Relaxed structures from a DFT study of an adlayer of atomic I on Si-terminated C49-TiSi2(021) (axes a < c < b)

They can include metastable forms and reference structures, such as a clean host or a free molecule. Learned potentials proposed many of the starting structures, and made any amorphous part.

A slab (I10Si60Ti30), relaxed in rev-vdW-DF2 with the first 50 atoms held:
100
Lattice="11.7086 0 0 -1.6479 11.592 0 0 0 25" pbc="T T F"
Si 1.822 2.099 6
Si 10.859 4.418 6
Si 8.188 6.736 6
Si 5.517 9.055 6
Si 2.845 11.373 6
Si 8.806 2.053 6.371
Si 6.135 4.371 6.371
Si 3.464 6.689 6.371
Si 0.793 9.008 6.371
Si 9.83 11.326 6.371
Ti 7.108 0.096 7.026
Ti 4.437 2.414 7.026
Ti 1.766 4.732 7.026
Ti -0.906 7.051 7.026
Ti 8.132 9.369 7.026
Ti 11.299 2.226 7.299
Ti 8.627 4.544 7.299
Ti 5.956 6.863 7.299
Ti 3.285 9.181 7.299
Ti 0.614 11.499 7.299
Si 9.6 0.269 7.954
Si 6.929 2.587 7.954
Si 4.258 4.906 7.954
Si 1.586 7.224 7.954
Si -1.085 9.543 7.954
Si 4.876 0.222 8.325
Si 2.205 2.541 8.325
Si -0.466 4.859 8.325
Si 8.571 7.177 8.325
Si 5.9 9.496 8.325
Si 0.732 0.844 9.162
Si 9.77 3.162 9.162
Si 7.098 5.481 9.162
Si 4.427 7.799 9.162
Si 1.756 10.117 9.162
Si 7.717 0.797 9.533
Si 5.045 3.115 9.533
Si 2.374 5.434 9.533
Si -0.297 7.752 9.533
Si 8.74 10.07 9.533
Ti 3.347 1.158 10.188
Ti 0.676 3.477 10.188
Ti 9.713 5.795 10.188
Ti 7.042 8.114 10.188
Ti 4.371 10.432 10.188
Ti 10.209 0.97 10.46
Ti 7.538 3.289 10.46
Ti 4.866 5.607 10.46
Ti 2.195 7.926 10.46
Ti -0.476 10.244 10.46
Si 5.86 1.348 11.122
Si 3.182 3.673 11.122
Si 0.506 5.987 11.146
Si 9.553 8.309 11.128
Si 6.879 10.617 11.146
Si 1.122 1.274 11.464
Si 10.149 3.595 11.457
Si 7.475 5.915 11.46
Si 4.802 8.235 11.457
Si 2.127 10.564 11.464
Si 8.725 1.957 12.431
Si 3.381 6.595 12.43
Si 6.062 4.286 12.486
Si 0.726 8.945 12.497
Si 9.777 11.251 12.497
Si 3.944 1.846 12.698
Si 1.279 4.17 12.747
Si 4.972 11.127 12.747
Si 10.301 6.484 12.755
Si 7.641 8.793 12.755
Ti 11.331 2.218 13.246
Ti 8.61 4.555 13.244
Ti 5.969 6.847 13.244
Ti 3.272 9.211 13.246
Ti 0.638 11.528 13.287
Ti 6.457 2.011 13.632
Ti 3.753 4.357 13.632
Ti 1.128 6.671 13.612
Ti 10.122 8.965 13.636
Ti 7.469 11.329 13.612
Si 4.799 0.155 14.237
Si 2.15 2.455 14.237
Si -0.59 4.716 14.279
Si 8.485 7.078 14.282
Si 5.776 9.353 14.279
Si 9.368 2.676 14.737
Si 4.001 7.332 14.737
Si 0.644 0.711 15.135
Si 6.972 5.335 15.116
Si 1.635 10.01 15.134
I 5.2 3.292 15.811
I -0.082 7.999 15.825
I 8.956 10.32 15.825
I 7.869 0.968 15.972
I 2.522 5.608 15.973
I 10.82 4.532 16.853
I 5.636 9.032 16.853
I 1.063 1.406 17.542
I 2.263 10.516 17.543
I 7.356 5.777 17.606

A slab (I12Si60Ti30), relaxed in rev-vdW-DF2 with the first 50 atoms held:
102
Lattice="11.7086 0 0 -1.6479 11.592 0 0 0 25" pbc="T T F"
Si 1.822 2.099 6
Si 10.859 4.418 6
Si 8.188 6.736 6
Si 5.517 9.055 6
Si 2.845 11.373 6
Si 8.806 2.053 6.371
Si 6.135 4.371 6.371
Si 3.464 6.689 6.371
Si 0.793 9.008 6.371
Si 9.83 11.326 6.371
Ti 7.108 0.096 7.026
Ti 4.437 2.414 7.026
Ti 1.766 4.732 7.026
Ti -0.906 7.051 7.026
Ti 8.132 9.369 7.026
Ti 11.299 2.226 7.299
Ti 8.627 4.544 7.299
Ti 5.956 6.863 7.299
Ti 3.285 9.181 7.299
Ti 0.614 11.499 7.299
Si 9.6 0.269 7.954
Si 6.929 2.587 7.954
Si 4.258 4.906 7.954
Si 1.586 7.224 7.954
Si -1.085 9.543 7.954
Si 4.876 0.222 8.325
Si 2.205 2.541 8.325
Si -0.466 4.859 8.325
Si 8.571 7.177 8.325
Si 5.9 9.496 8.325
Si 0.732 0.844 9.162
Si 9.77 3.162 9.162
Si 7.098 5.481 9.162
Si 4.427 7.799 9.162
Si 1.756 10.117 9.162
Si 7.717 0.797 9.533
Si 5.045 3.115 9.533
Si 2.374 5.434 9.533
Si -0.297 7.752 9.533
Si 8.74 10.07 9.533
Ti 3.347 1.158 10.188
Ti 0.676 3.477 10.188
Ti 9.713 5.795 10.188
Ti 7.042 8.114 10.188
Ti 4.371 10.432 10.188
Ti 10.209 0.97 10.46
Ti 7.538 3.289 10.46
Ti 4.866 5.607 10.46
Ti 2.195 7.926 10.46
Ti -0.476 10.244 10.46
Si 5.848 1.342 11.15
Si 3.202 3.642 11.131
Si 0.525 5.98 11.101
Si 9.541 8.317 11.101
Si 6.849 10.637 11.131
Si 1.102 1.265 11.466
Si 10.126 3.571 11.461
Si 7.453 5.891 11.461
Si 4.792 8.224 11.466
Si 2.122 10.539 11.483
Si 3.36 6.532 12.313
Si 0.672 8.869 12.325
Si 9.689 11.201 12.313
Si 8.709 1.967 12.487
Si 6.064 4.263 12.487
Si 10.351 6.531 12.723
Si 1.304 4.129 12.77
Si 7.599 8.828 12.77
Si 3.922 1.779 12.868
Si 4.904 11.088 12.868
Ti 11.252 2.147 13.264
Ti 8.63 4.547 13.274
Ti 5.884 6.805 13.264
Ti 3.182 9.029 13.268
Ti 0.478 11.376 13.268
Ti 6.425 2.007 13.639
Ti 3.759 4.363 13.58
Ti 1.179 6.713 13.582
Ti 10.175 9.067 13.583
Ti 7.485 11.291 13.58
Si -0.615 4.672 14.092
Si 8.407 7.003 14.091
Si 1.94 2.236 14.229
Si 5.635 9.191 14.229
Si 2.891 11.425 14.312
Si 3.639 6.715 14.743
Si 9.831 11.503 14.743
Si 0.875 9.102 14.771
Si 9.583 3.014 15.161
Si 6.978 5.274 15.16
I 8.001 1.038 15.782
I 5.242 3.43 15.782
I 0.388 5.832 16.071
I 9.416 8.158 16.071
I 2.001 2.691 16.684
I 6.08 9.316 16.683
I 4.748 0.073 16.812
I 3.658 6.572 17.326
I 9.683 11.501 17.327
I 0.843 9.067 17.414
I 10.02 3.393 17.671
I 7.29 5.759 17.669

A slab (I12Si60Ti30), relaxed in rev-vdW-DF2 with the first 50 atoms held:
102
Lattice="11.7086 0 0 -1.6479 11.592 0 0 0 25" pbc="T T F"
Si 1.822 2.099 6
Si 10.859 4.418 6
Si 8.188 6.736 6
Si 5.517 9.055 6
Si 2.845 11.373 6
Si 8.806 2.053 6.371
Si 6.135 4.371 6.371
Si 3.464 6.689 6.371
Si 0.793 9.008 6.371
Si 9.83 11.326 6.371
Ti 7.108 0.096 7.026
Ti 4.437 2.414 7.026
Ti 1.766 4.732 7.026
Ti -0.906 7.051 7.026
Ti 8.132 9.369 7.026
Ti 11.299 2.226 7.299
Ti 8.627 4.544 7.299
Ti 5.956 6.863 7.299
Ti 3.285 9.181 7.299
Ti 0.614 11.499 7.299
Si 9.6 0.269 7.954
Si 6.929 2.587 7.954
Si 4.258 4.906 7.954
Si 1.586 7.224 7.954
Si -1.085 9.543 7.954
Si 4.876 0.222 8.325
Si 2.205 2.541 8.325
Si -0.466 4.859 8.325
Si 8.571 7.177 8.325
Si 5.9 9.496 8.325
Si 0.732 0.844 9.162
Si 9.77 3.162 9.162
Si 7.098 5.481 9.162
Si 4.427 7.799 9.162
Si 1.756 10.117 9.162
Si 7.717 0.797 9.533
Si 5.045 3.115 9.533
Si 2.374 5.434 9.533
Si -0.297 7.752 9.533
Si 8.74 10.07 9.533
Ti 3.347 1.158 10.188
Ti 0.676 3.477 10.188
Ti 9.713 5.795 10.188
Ti 7.042 8.114 10.188
Ti 4.371 10.432 10.188
Ti 10.209 0.97 10.46
Ti 7.538 3.289 10.46
Ti 4.866 5.607 10.46
Ti 2.195 7.926 10.46
Ti -0.476 10.244 10.46
Si 5.871 1.341 11.105
Si 3.179 3.673 11.094
Si 0.489 5.995 11.115
Si 6.896 10.598 11.139
Si 9.527 8.301 11.156
Si 1.069 1.227 11.469
Si 10.118 3.587 11.471
Si 7.476 5.916 11.49
Si 4.793 8.208 11.476
Si 2.087 10.5 11.474
Si 8.685 1.899 12.327
Si 6.02 4.226 12.321
Si 3.313 6.546 12.309
Si 0.583 8.8 12.289
Si 9.752 11.188 12.543
Si 3.994 1.878 12.721
Si 1.257 4.196 12.739
Si 10.255 6.466 12.797
Si 4.988 11.077 12.78
Si 7.599 8.747 12.865
Ti 11.232 2.174 13.272
Ti 8.507 4.442 13.3
Ti 5.856 6.726 13.291
Ti 3.178 9.084 13.255
Ti 0.607 11.442 13.301
Ti 6.492 2.053 13.618
Ti 3.805 4.407 13.578
Ti 1.131 6.689 13.608
Ti 7.431 11.33 13.606
Ti 10.121 8.882 13.796
Si 4.712 0.017 14.084
Si 2.052 2.354 14.057
Si 10.961 4.558 14.088
Si 5.588 9.163 14.214
Si 8.333 6.889 14.289
Si 3.55 6.794 14.729
Si 8.966 2.095 14.76
Si 6.179 4.415 14.772
Si 0.631 0.758 15.173
I 1.087 9.363 15.249
I 8.927 10.502 15.868
I 2.936 3.587 16.078
I 5.553 1.143 16.159
I 0.107 5.634 16.26
Si 10.169 7.821 16.322
I 5.742 9.726 16.653
I 9.373 2.394 17.264
I 3.376 7.096 17.31
I 6.079 4.362 17.426
I 8.245 6.906 17.581
I 1.374 0.855 17.651
I -0.275 8.571 18.48

A slab (I13Si60Ti30), relaxed in rev-vdW-DF2 with the first 50 atoms held:
103
Lattice="11.7086 0 0 -1.6479 11.592 0 0 0 25" pbc="T T F"
Si 1.822 2.099 6
Si 10.859 4.418 6
Si 8.188 6.736 6
Si 5.517 9.055 6
Si 2.845 11.373 6
Si 8.806 2.053 6.371
Si 6.135 4.371 6.371
Si 3.464 6.689 6.371
Si 0.793 9.008 6.371
Si 9.83 11.326 6.371
Ti 7.108 0.096 7.026
Ti 4.437 2.414 7.026
Ti 1.766 4.732 7.026
Ti -0.906 7.051 7.026
Ti 8.132 9.369 7.026
Ti 11.299 2.226 7.299
Ti 8.627 4.544 7.299
Ti 5.956 6.863 7.299
Ti 3.285 9.181 7.299
Ti 0.614 11.499 7.299
Si 9.6 0.269 7.954
Si 6.929 2.587 7.954
Si 4.258 4.906 7.954
Si 1.586 7.224 7.954
Si -1.085 9.543 7.954
Si 4.876 0.222 8.325
Si 2.205 2.541 8.325
Si -0.466 4.859 8.325
Si 8.571 7.177 8.325
Si 5.9 9.496 8.325
Si 0.732 0.844 9.162
Si 9.77 3.162 9.162
Si 7.098 5.481 9.162
Si 4.427 7.799 9.162
Si 1.756 10.117 9.162
Si 7.717 0.797 9.533
Si 5.045 3.115 9.533
Si 2.374 5.434 9.533
Si -0.297 7.752 9.533
Si 8.74 10.07 9.533
Ti 3.347 1.158 10.188
Ti 0.676 3.477 10.188
Ti 9.713 5.795 10.188
Ti 7.042 8.114 10.188
Ti 4.371 10.432 10.188
Ti 10.209 0.97 10.46
Ti 7.538 3.289 10.46
Ti 4.866 5.607 10.46
Ti 2.195 7.926 10.46
Ti -0.476 10.244 10.46
Si 5.835 1.348 11.094
Si 3.156 3.668 11.114
Si 0.511 5.97 11.139
Si 9.575 8.303 11.142
Si 6.902 10.629 11.127
Si 7.478 5.926 11.44
Si 1.087 1.21 11.48
Si 10.153 3.613 11.451
Si 4.782 8.231 11.459
Si 2.105 10.517 11.477
Si 8.695 1.931 12.331
Si 6.02 4.269 12.28
Si 3.389 6.606 12.452
Si 0.723 8.886 12.523
Si 9.757 11.184 12.54
Si 3.909 1.875 12.743
Si 4.988 11.155 12.738
Si 1.263 4.117 12.813
Si 10.333 6.422 12.82
Si 7.672 8.815 12.771
Ti 11.228 2.18 13.205
Ti 8.54 4.465 13.201
Ti 5.922 6.807 13.224
Ti 3.282 9.188 13.32
Ti 0.62 11.413 13.33
Ti 6.406 2.148 13.536
Ti 3.823 4.338 13.531
Ti 1.143 6.589 13.606
Ti 10.135 8.89 13.696
Ti 7.443 11.401 13.688
Si 4.745 0.101 14.133
Si 8.323 6.859 14.099
Si 5.743 9.3 14.138
Si 2.003 2.255 14.286
Si 11.014 4.586 14.3
Si 8.675 2.409 14.662
Si 6.202 4.634 14.68
Si 4.252 7.527 15.127
Si 1.843 9.898 15.328
Si -0.75 10.678 15.42
I 10.797 1.103 15.663
I 2.68 5.447 15.771
I 0.154 7.837 15.838
I 5.585 1.509 16.064
I 6.385 10.626 16.21
I 8.517 7.806 16.366
I 2.147 2.246 16.881
I 10.695 4.598 16.851
I 6.64 4.535 17.212
I 4.819 7.676 17.637
I 2.437 10.37 17.743
I -1.225 10.458 17.962
I 8.391 1.353 18.523

A slab (I13Si60Ti30), relaxed in rev-vdW-DF2 with the first 50 atoms held:
103
Lattice="11.7086 0 0 -1.6479 11.592 0 0 0 25" pbc="T T F"
Si 1.822 2.099 6
Si 10.859 4.418 6
Si 8.188 6.736 6
Si 5.517 9.055 6
Si 2.845 11.373 6
Si 8.806 2.053 6.371
Si 6.135 4.371 6.371
Si 3.464 6.689 6.371
Si 0.793 9.008 6.371
Si 9.83 11.326 6.371
Ti 7.108 0.096 7.026
Ti 4.437 2.414 7.026
Ti 1.766 4.732 7.026
Ti -0.906 7.051 7.026
Ti 8.132 9.369 7.026
Ti 11.299 2.226 7.299
Ti 8.627 4.544 7.299
Ti 5.956 6.863 7.299
Ti 3.285 9.181 7.299
Ti 0.614 11.499 7.299
Si 9.6 0.269 7.954
Si 6.929 2.587 7.954
Si 4.258 4.906 7.954
Si 1.586 7.224 7.954
Si -1.085 9.543 7.954
Si 4.876 0.222 8.325
Si 2.205 2.541 8.325
Si -0.466 4.859 8.325
Si 8.571 7.177 8.325
Si 5.9 9.496 8.325
Si 0.732 0.844 9.162
Si 9.77 3.162 9.162
Si 7.098 5.481 9.162
Si 4.427 7.799 9.162
Si 1.756 10.117 9.162
Si 7.717 0.797 9.533
Si 5.045 3.115 9.533
Si 2.374 5.434 9.533
Si -0.297 7.752 9.533
Si 8.74 10.07 9.533
Ti 3.347 1.158 10.188
Ti 0.676 3.477 10.188
Ti 9.713 5.795 10.188
Ti 7.042 8.114 10.188
Ti 4.371 10.432 10.188
Ti 10.209 0.97 10.46
Ti 7.538 3.289 10.46
Ti 4.866 5.607 10.46
Ti 2.195 7.926 10.46
Ti -0.476 10.244 10.46
Si 5.854 1.333 11.139
Si 3.209 3.666 11.142
Si 0.536 5.992 11.127
Si 9.529 8.303 11.094
Si 6.851 10.624 11.114
Si 1.112 1.29 11.44
Si 10.124 3.594 11.459
Si 7.447 5.88 11.476
Si 4.782 8.165 11.48
Si 2.139 10.568 11.45
Si 0.681 8.887 12.332
Si 9.715 11.225 12.28
Si 8.732 1.969 12.452
Si 6.065 4.249 12.523
Si 3.391 6.547 12.541
Si 10.331 6.519 12.738
Si 7.603 8.83 12.743
Si 3.967 1.785 12.82
Si 1.306 4.177 12.771
Si 4.958 11.072 12.813
Ti 11.264 2.17 13.224
Ti 3.214 9.135 13.204
Ti 0.527 11.42 13.2
Ti 8.624 4.551 13.32
Ti 5.963 6.776 13.329
Ti 10.1 9.104 13.536
Ti 7.518 11.293 13.531
Ti 6.485 1.952 13.606
Ti 3.769 4.253 13.695
Ti 1.078 6.765 13.686
Si 1.957 2.221 14.1
Si -0.623 4.663 14.137
Si 8.439 7.056 14.133
Si 5.696 9.21 14.285
Si 2.999 11.541 14.3
Si 0.659 9.364 14.665
Si 9.897 11.59 14.682
Si 9.593 2.889 15.126
Si 7.184 5.261 15.327
Si 4.591 6.042 15.419
I 2.782 8.058 15.661
I 8.022 0.809 15.772
I 5.495 3.199 15.838
I 9.277 8.467 16.064
I 0.017 5.99 16.208
I 2.149 3.168 16.367
I 5.839 9.199 16.881
I 2.684 11.553 16.852
I -1.367 11.487 17.213
I 10.162 3.037 17.635
I 7.779 5.731 17.742
I 4.116 5.822 17.962
I 0.375 8.289 18.526
